Relaxed surfaces of Pb2BrCl3 (C2/m)

Miller indices refer to the conventional cell with roughly a = 18.1 Å, b = 4.5 Å, c = 12.8 Å, beta = 123.0°. A slab's termination, or an adsorbate's site, needn't be the most stable one. Unless it was free, the lattice is the bulk crystal's, which may come from another functional.

A (10-1) slab (4 Br, 12 Cl and 8 Pb atoms), relaxed in r2SCAN+rVV10 with the first 10 atoms held:
24
Lattice="4.3927 0 0 0 15.3429 0 0 0 23.895" pbc="T T F"
Pb 2.196 3.799 9.645
Cl 2.196 14.295 10.013
Cl 0 2.082 10.504
Cl 0 10.324 10.499
Br 2.196 6.784 10.922
Br 2.196 3.621 12.973
Cl 0 0.082 13.396
Cl 0 8.324 13.391
Cl 2.196 11.453 13.882
Pb 2.196 6.607 14.25
Br 0 12.555 7.177
Cl 2.196 1.854 7.566
Cl 2.196 9.013 7.598
Cl 0 5.019 8.188
Pb 0 0.153 8.535
Pb 2.196 11.559 8.966
Pb 0 7.844 9.114
Pb 0 2.562 14.781
Pb 2.196 14.19 14.929
Pb 0 10.252 15.36
Cl 0 5.387 15.707
Cl 2.196 1.393 16.297
Cl 2.196 8.552 16.329
Br 0 13.193 16.718

A (40-3) slab (6 Br, 18 Cl and 12 Pb atoms), relaxed in r2SCAN+rVV10 with the first 14 atoms held:
36
Lattice="4.3927 0 0 2.1963 24.9242 0 0 0 26.2609" pbc="T T F"
Pb 2.196 23.224 11.197
Br 4.393 14.169 11.547
Cl 4.393 3.1 11.959
Cl 2.196 17.711 11.955
Cl 2.196 7.076 12.404
Cl 4.393 21.687 12.4
Br 4.393 10.618 12.812
Pb 2.196 1.563 13.162
Pb 4.393 5.57 13.541
Cl 2.196 24.618 13.601
Cl 2.196 15.096 14.306
Pb 2.196 9.22 14.367
Pb 4.393 13.227 14.745
Br 2.196 4.172 15.095
Cl 4.393 10.073 7.197
Pb 2.196 8.105 7.95
Cl 2.196 13.098 8.432
Cl 4.393 17.106 8.833
Cl 4.393 6.828 9.083
Br 2.196 20.661 9.232
Pb 4.393 11.551 9.513
Pb 2.196 15.608 10.039
Cl 2.196 9.678 10.091
Cl 2.196 0.142 10.651
Pb 4.393 19.268 10.748
Cl 4.393 17.886 15.411
Cl 4.393 7.718 15.53
Cl 2.196 11.732 15.916
Cl 2.196 22.1 15.912
Br 2.196 0.564 16.395
Pb 2.196 16.461 16.657
Pb 4.393 20.395 17.003
Cl 4.393 14.601 17.239
Pb 2.196 24.059 17.742
Br 2.196 19.12 18.555
Cl 4.393 22.45 18.929

A (20-3) slab (6 Br, 18 Cl and 12 Pb atoms), relaxed in r2SCAN+rVV10 with the first 18 atoms held:
36
Lattice="4.3927 0 0 -2.1963 22.5297 0 0 0 28.6251" pbc="T T F"
Cl 0 19.425 11.753
Pb 2.196 13.35 11.852
Cl 2.196 16.273 12.079
Cl 0 6.819 12.622
Pb 0 9.742 12.848
Cl 2.196 3.667 12.947
Cl 0 12.559 13.565
Br 2.196 21.544 13.746
Pb 0 2.227 14.217
Pb 2.196 6.032 14.408
Br 2.196 9.245 14.879
Cl 0 18.231 15.06
Cl 0 4.592 15.678
Pb 0 21.047 15.777
Cl 2.196 1.441 16.004
Cl 2.196 14.516 16.547
Pb 2.196 17.44 16.773
Cl 0 11.365 16.872
Cl 0 1.759 7.123
Cl 0 21.682 8.727
Pb 2.196 1.868 8.8
Cl 2.196 18.424 8.965
Br 0 13.865 9.835
Pb 0 17.019 10.331
Pb 2.196 20.844 10.511
Br 0 1.412 10.999
Cl 2.196 10.539 11.111
Cl 2.196 20.251 17.514
Br 2.196 6.848 17.627
Pb 2.196 9.945 18.114
Pb 0 13.77 18.294
Br 0 16.924 18.79
Cl 2.196 12.366 19.66
Pb 0 6.391 19.825
Cl 0 9.107 19.898
Cl 2.196 6.5 21.502

A (20-1) slab (4 Br, 12 Cl and 8 Pb atoms), relaxed in r2SCAN+rVV10 with the first 11 atoms held:
24
Lattice="4.3927 0 0 2.1963 10.608 0 0 0 29.9625" pbc="T T F"
Pb 4.393 8.641 11.473
Cl 2.196 10.549 11.684
Cl 2.196 6.79 12.092
Cl 2.196 2.301 13.797
Cl 4.393 9.15 14.205
Pb 4.393 0.45 14.417
Cl 4.393 5.9 15.546
Pb 2.196 4.1 16.113
Br 4.393 2.263 17.111
Br 2.196 9.101 17.115
Pb 4.393 7.264 18.112
Cl 2.196 3.625 7.286
Pb 4.393 1.767 7.94
Br 4.393 10.543 8.73
Br 4.393 6.712 8.77
Pb 2.196 5.016 9.789
Cl 4.393 3.028 10.292
Cl 2.196 5.47 18.66
Pb 4.393 0.29 19.872
Cl 2.196 2.253 19.956
Cl 4.393 9.096 20.435
Cl 4.393 4.636 21.827
Pb 2.196 3.047 22.485
Cl 4.393 0.956 22.562
